Relaxed structures from a DFT study of the aqueous equilibrium [Al(C4H5O6)(H2O)4]²⁺ ⇌ [Al(C4H4O6)(H2O)4]⁺ + H⁺; ligand, in any protonation state: L-tartrate

They can include metastable forms and fragments. Learned potentials proposed many of the starting structures.

A dissolved species (1 Al, 4 C, 15 H and 11 O atoms, charge +2, singlet), relaxed in B3LYP-D4 in a continuum of water:
31
pbc="F F F"
Al 1.837 -0.041 -0.564
O -4.634 -0.48 1.365
C -3.698 0.458 1.433
O -3.915 1.628 1.672
C -2.304 -0.097 1.158
O -1.32 0.859 1.499
C -2.196 -0.554 -0.326
O -2.461 0.504 -1.214
C -0.794 -1.134 -0.507
O 0.064 -0.315 -1.011
O -0.528 -2.271 -0.096
H -2.15 -0.975 1.803
H -2.936 -1.348 -0.495
O 3.636 0.315 -0.022
O 1.626 1.769 -1.172
O 2.449 -0.466 -2.339
O 1.323 0.46 1.219
O 2.054 -1.887 -0.129
H 1.152 -2.316 -0.034
H 0.351 0.609 1.391
H 2.174 2.482 -0.803
H 3.849 0.982 0.654
H 2.818 0.218 -2.924
H -1.644 1.021 -1.327
H 0.725 2.12 -1.286
H 2.923 -1.296 -2.516
H -1.551 1.723 1.117
H 4.366 0.301 -0.665
H -5.516 -0.09 1.518
H 1.687 -0.022 1.98
H 2.612 -2.157 0.619

A dissolved species (1 Al, 4 C, 13 H and 10 O atoms, charge +2, singlet), relaxed in B3LYP-D4 in a continuum of water:
28
pbc="F F F"
Al 0.496 -0.186 -1.427
O 1.828 0.647 -0.445
C 1.832 0.561 0.845
O 2.656 1.076 1.59
C 0.67 -0.265 1.424
O -0.002 -0.859 0.297
C -0.286 0.613 2.234
O -0.706 1.703 1.423
C -1.522 -0.196 2.655
O -1.949 0.094 3.867
O -2.067 -0.995 1.909
H 1.071 -1.059 2.069
H 0.244 0.969 3.128
O 1.181 0.517 -3.046
O 1.58 -1.762 -1.695
O -0.762 1.262 -1.233
O -0.913 -1.103 -2.299
H 1.798 1.269 -3.043
H 1.858 -2.031 -2.587
H -0.864 -1.997 -2.676
H -0.894 1.586 -0.304
H -1.126 2.393 1.962
H -1.802 -0.739 -2.444
H -2.761 -0.41 4.077
H 1.392 -2.571 -1.19
H -0.916 -1.137 0.567
H -0.669 2.04 -1.808
H 0.634 0.581 -3.848

A dissolved species (1 Al, 4 C, 15 H and 11 O atoms, charge +2, singlet), relaxed in B3LYP-D4 in a continuum of water:
31
pbc="F F F"
Al 1.837 0.031 -0.559
O -4.619 -0.708 1.373
C -3.729 0.273 1.454
O -3.998 1.426 1.721
C -2.313 -0.211 1.155
O -1.368 0.77 1.531
C -2.192 -0.605 -0.347
O -2.487 0.479 -1.192
C -0.775 -1.138 -0.547
O 0.067 -0.266 -0.985
O -0.484 -2.292 -0.207
H -2.121 -1.106 1.764
H -2.909 -1.411 -0.55
O 3.634 0.457 -0.048
O 1.63 1.828 -1.217
O 2.451 -0.415 -2.33
O 1.303 0.511 1.223
O 2.078 -1.809 -0.102
H 1.187 -2.269 -0.071
H 1.768 1.205 1.718
H 0.734 2.203 -1.269
H 3.935 0.38 0.874
H 2.762 0.268 -2.947
H -1.699 1.046 -1.252
H 2.223 2.532 -0.903
H 2.968 -1.222 -2.491
H -1.639 1.64 1.188
H 4.376 0.192 -0.619
H -5.519 -0.366 1.542
H 0.326 0.622 1.394
H 2.577 -2.047 0.697

A dissolved species (1 Al, 4 C, 15 H and 11 O atoms, charge +2, singlet), relaxed in B3LYP-D4 in a continuum of water:
31
pbc="F F F"
Al 1.113 1.442 0.431
O -1.396 -4.252 -0.698
C -2.316 -3.305 -0.81
O -3.501 -3.561 -0.76
C -1.794 -1.874 -0.986
O -0.391 -1.869 -1.233
C -2.116 -1.07 0.295
O -1.663 -1.718 1.458
C -1.509 0.322 0.121
O -0.442 0.528 0.811
O -1.989 1.117 -0.697
H -2.341 -1.426 -1.829
H -3.21 -0.977 0.355
O 2.8 2.245 0.022
O 0.221 2.506 -0.881
O 1.95 0.504 1.885
O 0.747 2.845 1.696
O 1.564 0.074 -0.849
H -0.503 -3.85 -0.754
H -0.237 -2.04 -2.177
H -0.728 -1.486 1.596
H 3.015 3.131 0.36
H 3.223 2.152 -0.849
H -0.718 2.183 -1.014
H 0.628 2.644 -1.752
H 2.916 0.395 1.912
H 1.551 -0.323 2.205
H 1.216 2.895 2.545
H 0.565 3.752 1.399
H 2.445 -0.337 -0.832
H 0.899 -0.649 -0.969

A dissolved species (1 Al, 4 C, 13 H and 10 O atoms, charge +2, singlet), relaxed in B3LYP-D4 in a continuum of water:
28
pbc="F F F"
Al 0.501 -0.182 -1.442
O 1.833 0.653 -0.463
C 1.838 0.57 0.827
O 2.661 1.087 1.57
C 0.678 -0.257 1.408
O 0.006 -0.855 0.282
C -0.281 0.619 2.217
O -0.701 1.709 1.407
C -1.517 -0.192 2.636
O -1.947 0.095 3.847
O -2.06 -0.991 1.887
H 1.08 -1.05 2.054
H 0.247 0.975 3.112
O 1.173 0.516 -3.067
O 1.586 -1.755 -1.714
O -0.755 1.27 -1.248
O -0.916 -1.096 -2.326
H 1.782 1.275 -3.069
H 1.848 -2.038 -2.607
H -0.92 -2.062 -2.437
H -0.887 1.592 -0.319
H -1.122 2.398 1.946
H -1.837 -0.797 -2.228
H -2.759 -0.41 4.054
H 1.416 -2.557 -1.191
H -0.908 -1.133 0.554
H -0.66 2.049 -1.821
H 0.624 0.569 -3.869

A dissolved species (1 Al, 4 C, 13 H and 10 O atoms, charge +2, singlet), relaxed in B3LYP-D4 in a continuum of water:
28
pbc="F F F"
Al 0.495 -0.188 -1.417
O 1.825 0.64 -0.432
C 1.826 0.551 0.858
O 2.65 1.062 1.606
C 0.662 -0.274 1.432
O -0.01 -0.864 0.302
C -0.293 0.602 2.244
O -0.709 1.697 1.438
C -1.533 -0.205 2.66
O -1.964 0.085 3.87
O -2.076 -1.004 1.911
H 1.061 -1.072 2.075
H 0.236 0.953 3.14
O 1.177 0.512 -3.038
O 1.578 -1.766 -1.681
O -0.761 1.261 -1.218
O -0.928 -1.114 -2.276
H 1.807 1.254 -3.035
H 1.853 -2.041 -2.572
H -0.791 -1.895 -2.838
H -0.891 1.582 -0.288
H -1.129 2.385 1.978
H -1.733 -0.657 -2.573
H -2.779 -0.418 4.076
H 1.394 -2.572 -1.168
H -0.923 -1.144 0.571
H -0.672 2.04 -1.792
H 0.625 0.591 -3.835

A dissolved species with 12 outer waters (1 Al, 4 C, 39 H and 23 O atoms, charge +2, singlet), relaxed in B3LYP-D4 in a continuum of water:
67
pbc="F F F"
Al 1.082 -0.623 0.283
O -5.69 -0.595 1.454
C -4.661 0.179 1.706
O -4.717 1.382 1.903
C -3.331 -0.569 1.708
O -2.307 0.263 2.221
C -3.01 -1.072 0.277
O -3.138 -0.058 -0.692
C -1.602 -1.675 0.328
O -0.685 -0.957 -0.203
O -1.412 -2.746 0.927
H -3.42 -1.446 2.365
H -3.725 -1.868 0.027
O 2.822 -0.266 0.934
O 0.926 1.115 -0.464
O 1.754 -1.185 -1.404
O 0.44 -0.005 2.015
O 1.221 -2.439 0.961
H 0.313 -2.809 1.126
H 0.817 0.875 2.299
H 0.012 1.524 -0.472
H 3.207 -0.881 1.602
H 1.248 -0.827 -2.189
H -2.529 0.7 -0.5
H 1.578 1.825 -0.222
H 1.89 -2.161 -1.546
H -2.522 1.192 2.019
H 3.543 0.117 0.352
H -6.561 -0.07 1.423
H -0.539 0.073 2.116
H 1.807 -2.583 1.741
O -2.171 -0.961 -3.139
H -2.785 -0.673 -3.831
H -2.55 -0.617 -2.295
O -1.512 2.137 -0.381
H -1.715 2.8 -1.059
H -1.485 2.629 0.484
O -1.166 3.43 1.951
H -1.77 3.305 2.698
H -0.289 3.108 2.264
O -7.968 0.672 1.305
H -8.645 0.282 1.882
H -7.895 1.596 1.598
O 4.57 0.437 -3.22
H 4.64 1.242 -3.755
H 3.91 -0.131 -3.693
O 2.784 -1.119 -4.629
H 1.88 -0.883 -4.328
H 2.885 -2.056 -4.399
O 2.795 2.879 0.269
H 3.565 2.35 -0.052
H 2.845 3.741 -0.172
O 1.358 2.433 2.581
H 1.982 2.668 1.855
H 1.815 2.63 3.412
O 3.26 -2.244 2.741
H 3.999 -2.87 2.693
H 3.151 -2.041 3.684
O 2.028 -3.832 -1.526
H 1.89 -3.89 -0.564
H 2.926 -4.168 -1.673
O 4.562 0.974 -0.588
H 5.495 0.947 -0.327
H 4.538 0.761 -1.561
O 0.402 -0.219 -3.482
H -0.556 -0.475 -3.388
H 0.417 0.749 -3.448

A dissolved species with 12 outer waters (1 Al, 4 C, 37 H and 22 O atoms, charge +2, singlet), relaxed in B3LYP-D4 in a continuum of water:
64
pbc="F F F"
Al 0.758 0.359 0.121
O 2.14 1.246 1.085
C 2.115 1.248 2.376
O 2.961 1.761 3.103
C 0.881 0.552 2.98
O 0.194 -0.067 1.897
C -0.02 1.58 3.688
O -0.224 2.666 2.803
C -1.318 0.883 4.112
O -2.371 1.257 3.429
O -1.317 0.033 4.99
H 1.207 -0.206 3.705
H 0.495 1.908 4.605
O 1.458 0.889 -1.556
O 1.803 -1.239 0.034
O -0.369 1.933 0.192
O -0.711 -0.563 -0.612
H 2.099 1.644 -1.512
H 2.073 -1.53 -0.88
H -0.597 -1.439 -1.08
H -0.47 2.316 1.097
H -0.74 3.364 3.236
H -1.461 -0.071 -1.038
H -3.189 0.672 3.614
H 1.401 -2.059 0.452
H -0.379 -0.878 2.15
H -0.15 2.696 -0.423
H 0.772 1.146 -2.251
O 2.304 -2.219 -2.407
H 2.511 -1.588 -3.113
H 3.002 -2.923 -2.445
O -0.265 -2.902 -1.773
H -0.843 -3.229 -2.478
H 0.623 -2.751 -2.179
O -3.583 -1.429 1.186
H -3.375 -0.776 0.498
H -4.072 -2.134 0.731
O 2.937 3.044 -0.901
H 2.946 2.638 -0.01
H 3.86 3.237 -1.124
O -4.462 -0.244 3.54
H -4.475 -0.906 4.25
H -4.269 -0.748 2.715
O -0.372 1.732 -3.22
H -0.325 1.522 -4.184
H -1.238 1.409 -2.892
O -2.65 0.776 -1.873
H -3.126 1.456 -1.371
H -3.338 0.247 -2.309
O 4.137 -4.223 -2.383
H 4.533 -4.433 -3.244
H 4.894 -4.03 -1.807
O -1.263 -2.086 2.44
H -1.445 -2.171 3.389
H -2.135 -1.908 2.003
O -0.208 1.135 -5.89
H -0.145 1.919 -6.458
H 0.585 0.617 -6.102
O 0.27 3.858 -1.521
H 1.24 3.791 -1.414
H 0.067 3.296 -2.3
O 0.591 -3.449 0.866
H -0.104 -3.109 1.47
H 0.152 -3.52 -0.006
